Relaxed surfaces of Ag2In2SeS3 (C2)

Miller indices refer to the conventional cell with roughly a = 13.0 Å, b = 6.0 Å, c = 6.0 Å, beta = 117.0°. A slab's termination, or an adsorbate's site, needn't be the most stable one. Unless it was free, the lattice is the bulk crystal's, which may come from another functional.

A (101) slab with CO added as an adsorbate (20 Ag, 1 C, 20 In, 1 O, 30 S and 10 Se atoms), relaxed in r2SCAN+rVV10 with the first 48 atoms held:
82
Lattice="11.7573 0 0 0 16.4505 0 0 0 22.764" pbc="T T F"
S 1.334 10.544 5.579
S 7.213 10.544 5.579
Se 1.249 14.814 5.638
Se 7.127 14.814 5.638
S 1.559 6.562 5.817
S 7.438 6.562 5.817
S 1.438 2.577 6.117
S 7.317 2.577 6.117
Ag 2.401 12.621 6.412
Ag 8.28 12.621 6.412
Ag 2.534 0.318 6.608
Ag 8.412 0.318 6.608
In 2.469 8.741 6.563
In 8.347 8.741 6.563
In 2.539 4.604 6.84
In 8.418 4.604 6.84
In 0.027 14.757 7.823
In 5.906 14.757 7.823
Ag 0.367 10.841 7.864
Ag 6.246 10.841 7.864
S 4.434 12.727 7.943
S 10.313 12.727 7.943
Ag 0.294 6.598 8.023
Ag 6.173 6.598 8.023
In 5.818 2.348 8.068
In 11.696 2.348 8.068
S 4.585 4.553 8.126
S 10.464 4.553 8.126
S 4.445 0.342 8.171
S 10.324 0.342 8.171
Se 4.446 8.684 8.16
Se 10.324 8.684 8.16
In 3.007 12.793 9.934
In 8.886 12.793 9.934
Ag 2.889 4.852 10.03
Ag 8.768 4.852 10.03
S 1.408 14.704 9.976
S 7.286 14.704 9.976
Se 1.51 2.558 10.132
Se 7.388 2.558 10.132
S 1.533 10.784 10.132
S 7.411 10.784 10.132
Ag 2.889 0.265 10.234
Ag 8.768 0.265 10.234
S 1.408 6.864 10.288
S 7.286 6.864 10.288
In 3.007 8.775 10.33
In 8.886 8.775 10.33
S 4.588 0.574 12.13
S 10.462 0.588 12.148
S 4.368 4.784 12.119
S 10.33 4.775 12.097
Se 4.446 12.896 12.103
Se 10.324 12.888 12.103
In 5.783 2.803 12.167
In 11.723 2.786 12.21
Ag 0.29 14.983 12.24
Ag 6.182 14.98 12.243
S 4.431 8.847 12.32
S 10.312 8.807 12.331
In 0.062 6.789 12.449
In 5.873 6.796 12.415
Ag 0.353 10.702 12.397
Ag 6.249 10.726 12.401
In 2.545 0.535 13.421
In 8.396 0.541 13.403
Ag 8.406 4.817 13.638
In 2.46 12.848 13.687
In 8.343 12.846 13.693
Ag 8.265 8.948 13.844
Ag 2.393 8.955 13.861
S 1.487 2.581 14.131
S 7.274 2.557 14.129
Ag 3.016 4.811 14.326
S 1.563 15.031 14.446
S 7.444 15.029 14.451
Se 1.304 6.72 14.617
Se 7.082 6.749 14.612
S 1.327 11.046 14.674
S 7.211 11.043 14.684
C 4.289 4.485 15.991
O 4.823 4.479 16.984

A (101) slab (20 Ag, 20 In, 30 S and 10 Se atoms), relaxed in r2SCAN+rVV10 with the first 48 atoms held:
80
Lattice="11.7573 0 0 0 16.4505 0 0 0 22.764" pbc="T T F"
S 1.334 10.544 5.579
S 7.213 10.544 5.579
Se 1.249 14.814 5.638
Se 7.127 14.814 5.638
S 1.559 6.562 5.817
S 7.438 6.562 5.817
S 1.438 2.577 6.117
S 7.317 2.577 6.117
Ag 2.401 12.621 6.412
Ag 8.28 12.621 6.412
Ag 2.534 0.318 6.608
Ag 8.412 0.318 6.608
In 2.469 8.741 6.563
In 8.347 8.741 6.563
In 2.539 4.604 6.84
In 8.418 4.604 6.84
In 0.027 14.757 7.823
In 5.906 14.757 7.823
Ag 0.367 10.841 7.864
Ag 6.246 10.841 7.864
S 4.434 12.727 7.943
S 10.313 12.727 7.943
Ag 0.294 6.598 8.023
Ag 6.173 6.598 8.023
In 5.818 2.348 8.068
In 11.696 2.348 8.068
S 4.585 4.553 8.126
S 10.464 4.553 8.126
S 4.445 0.342 8.171
S 10.324 0.342 8.171
Se 4.446 8.684 8.16
Se 10.324 8.684 8.16
In 3.007 12.793 9.934
In 8.886 12.793 9.934
Ag 2.889 4.852 10.03
Ag 8.768 4.852 10.03
S 1.408 14.704 9.976
S 7.286 14.704 9.976
Se 1.51 2.558 10.132
Se 7.388 2.558 10.132
S 1.533 10.784 10.132
S 7.411 10.784 10.132
Ag 2.889 0.265 10.234
Ag 8.768 0.265 10.234
S 1.408 6.864 10.288
S 7.286 6.864 10.288
In 3.007 8.775 10.33
In 8.886 8.775 10.33
S 4.586 0.559 12.138
S 10.469 0.564 12.135
S 4.455 4.77 12.084
S 10.327 4.774 12.088
Se 4.446 12.89 12.103
Se 10.324 12.891 12.103
In 5.822 2.761 12.196
In 11.702 2.771 12.198
Ag 0.31 14.968 12.247
Ag 6.191 14.969 12.248
S 4.425 8.833 12.327
S 10.309 8.839 12.323
In 0.028 6.813 12.444
In 5.908 6.812 12.442
Ag 0.368 10.723 12.401
Ag 6.241 10.717 12.4
In 2.542 0.524 13.427
In 8.426 0.517 13.422
Ag 2.562 4.837 13.651
Ag 8.422 4.809 13.655
In 2.468 12.839 13.695
In 8.346 12.834 13.695
Ag 2.388 8.953 13.856
Ag 8.274 8.955 13.851
S 7.318 2.538 14.148
S 1.446 2.552 14.144
S 1.566 15.019 14.457
S 7.448 15.016 14.457
Se 1.234 6.753 14.636
Se 7.123 6.754 14.629
S 1.326 11.044 14.685
S 7.202 11.039 14.683

A (101) slab (20 Ag, 20 In, 30 S and 10 Se atoms), relaxed in HSE06+D4 with the first 48 atoms held:
80
Lattice="11.7573 0 0 0 16.4505 0 0 0 22.764" pbc="T T F"
S 1.334 10.544 5.579
S 7.213 10.544 5.579
Se 1.249 14.814 5.638
Se 7.127 14.814 5.638
S 1.559 6.562 5.817
S 7.438 6.562 5.817
S 1.438 2.577 6.117
S 7.317 2.577 6.117
Ag 2.401 12.621 6.412
Ag 8.28 12.621 6.412
Ag 2.534 0.318 6.608
Ag 8.412 0.318 6.608
In 2.469 8.741 6.563
In 8.347 8.741 6.563
In 2.539 4.604 6.84
In 8.418 4.604 6.84
In 0.027 14.757 7.823
In 5.906 14.757 7.823
Ag 0.367 10.841 7.864
Ag 6.246 10.841 7.864
S 4.434 12.727 7.943
S 10.313 12.727 7.943
Ag 0.294 6.598 8.023
Ag 6.173 6.598 8.023
In 5.818 2.348 8.068
In 11.696 2.348 8.068
S 4.585 4.553 8.126
S 10.464 4.553 8.126
S 4.445 0.342 8.171
S 10.324 0.342 8.171
Se 4.446 8.684 8.16
Se 10.324 8.684 8.16
In 3.007 12.793 9.934
In 8.886 12.793 9.934
Ag 2.889 4.852 10.03
Ag 8.768 4.852 10.03
S 1.408 14.704 9.976
S 7.286 14.704 9.976
Se 1.51 2.558 10.132
Se 7.388 2.558 10.132
S 1.533 10.784 10.132
S 7.411 10.784 10.132
Ag 2.889 0.265 10.234
Ag 8.768 0.265 10.234
S 1.408 6.864 10.288
S 7.286 6.864 10.288
In 3.007 8.775 10.33
In 8.886 8.775 10.33
S 4.557 0.625 12.142
S 10.435 0.625 12.142
S 4.456 4.791 12.083
S 10.335 4.791 12.083
Se 4.428 12.902 12.09
Se 10.307 12.902 12.09
In 5.822 2.797 12.171
In 11.701 2.797 12.171
Ag 0.201 15.006 12.184
Ag 6.08 15.006 12.184
S 4.422 8.816 12.307
S 10.301 8.816 12.307
In 0.035 6.818 12.421
In 5.914 6.818 12.421
Ag 0.276 10.729 12.364
Ag 6.155 10.729 12.364
In 2.56 0.579 13.468
In 8.439 0.579 13.468
Ag 2.605 4.837 13.723
Ag 8.484 4.837 13.723
In 2.468 12.875 13.679
In 8.347 12.875 13.679
Ag 2.439 8.975 13.899
Ag 8.318 8.975 13.899
S 1.404 2.57 14.142
S 7.283 2.57 14.142
S 1.544 15.052 14.374
S 7.423 15.052 14.374
Se 1.239 6.782 14.605
Se 7.118 6.782 14.605
S 1.317 11.081 14.622
S 7.196 11.081 14.622

A (101) slab with CO added as an adsorbate (20 Ag, 1 C, 20 In, 1 O, 30 S and 10 Se atoms), relaxed in HSE06+D4 with the first 48 atoms held:
82
Lattice="11.7573 0 0 0 16.4505 0 0 0 22.764" pbc="T T F"
S 1.334 10.544 5.579
S 7.213 10.544 5.579
Se 1.249 14.814 5.638
Se 7.127 14.814 5.638
S 1.559 6.562 5.817
S 7.438 6.562 5.817
S 1.438 2.577 6.117
S 7.317 2.577 6.117
Ag 2.401 12.621 6.412
Ag 8.28 12.621 6.412
Ag 2.534 0.318 6.608
Ag 8.412 0.318 6.608
In 2.469 8.741 6.563
In 8.347 8.741 6.563
In 2.539 4.604 6.84
In 8.418 4.604 6.84
In 0.027 14.757 7.823
In 5.906 14.757 7.823
Ag 0.367 10.841 7.864
Ag 6.246 10.841 7.864
S 4.434 12.727 7.943
S 10.313 12.727 7.943
Ag 0.294 6.598 8.023
Ag 6.173 6.598 8.023
In 5.818 2.348 8.068
In 11.696 2.348 8.068
S 4.585 4.553 8.126
S 10.464 4.553 8.126
S 4.445 0.342 8.171
S 10.324 0.342 8.171
Se 4.446 8.684 8.16
Se 10.324 8.684 8.16
In 3.007 12.793 9.934
In 8.886 12.793 9.934
Ag 2.889 4.852 10.03
Ag 8.768 4.852 10.03
S 1.408 14.704 9.976
S 7.286 14.704 9.976
Se 1.51 2.558 10.132
Se 7.388 2.558 10.132
S 1.533 10.784 10.132
S 7.411 10.784 10.132
Ag 2.889 0.265 10.234
Ag 8.768 0.265 10.234
S 1.408 6.864 10.288
S 7.286 6.864 10.288
In 3.007 8.775 10.33
In 8.886 8.775 10.33
S 4.563 0.622 12.135
S 10.442 0.634 12.144
In 5.789 2.817 12.144
S 4.386 4.79 12.114
S 10.34 4.785 12.084
Se 4.432 12.91 12.088
Se 10.311 12.905 12.086
In 11.723 2.805 12.186
Ag 0.208 15.008 12.192
Ag 6.097 15.007 12.195
S 4.423 8.823 12.303
S 10.305 8.797 12.309
In 0.055 6.797 12.419
In 5.875 6.796 12.393
Ag 0.276 10.721 12.359
Ag 6.167 10.734 12.362
In 8.422 0.589 13.437
In 2.559 0.587 13.455
Ag 8.451 4.832 13.676
In 2.472 12.884 13.677
In 8.354 12.882 13.679
Ag 2.429 8.98 13.898
Ag 8.305 8.96 13.885
S 1.451 2.601 14.125
S 7.263 2.579 14.112
Ag 2.972 4.845 14.289
S 1.554 15.061 14.377
S 7.436 15.061 14.38
Se 1.273 6.754 14.589
Se 7.078 6.767 14.582
S 1.319 11.086 14.614
S 7.211 11.078 14.618
C 4.33 4.477 15.967
O 4.918 4.414 16.919
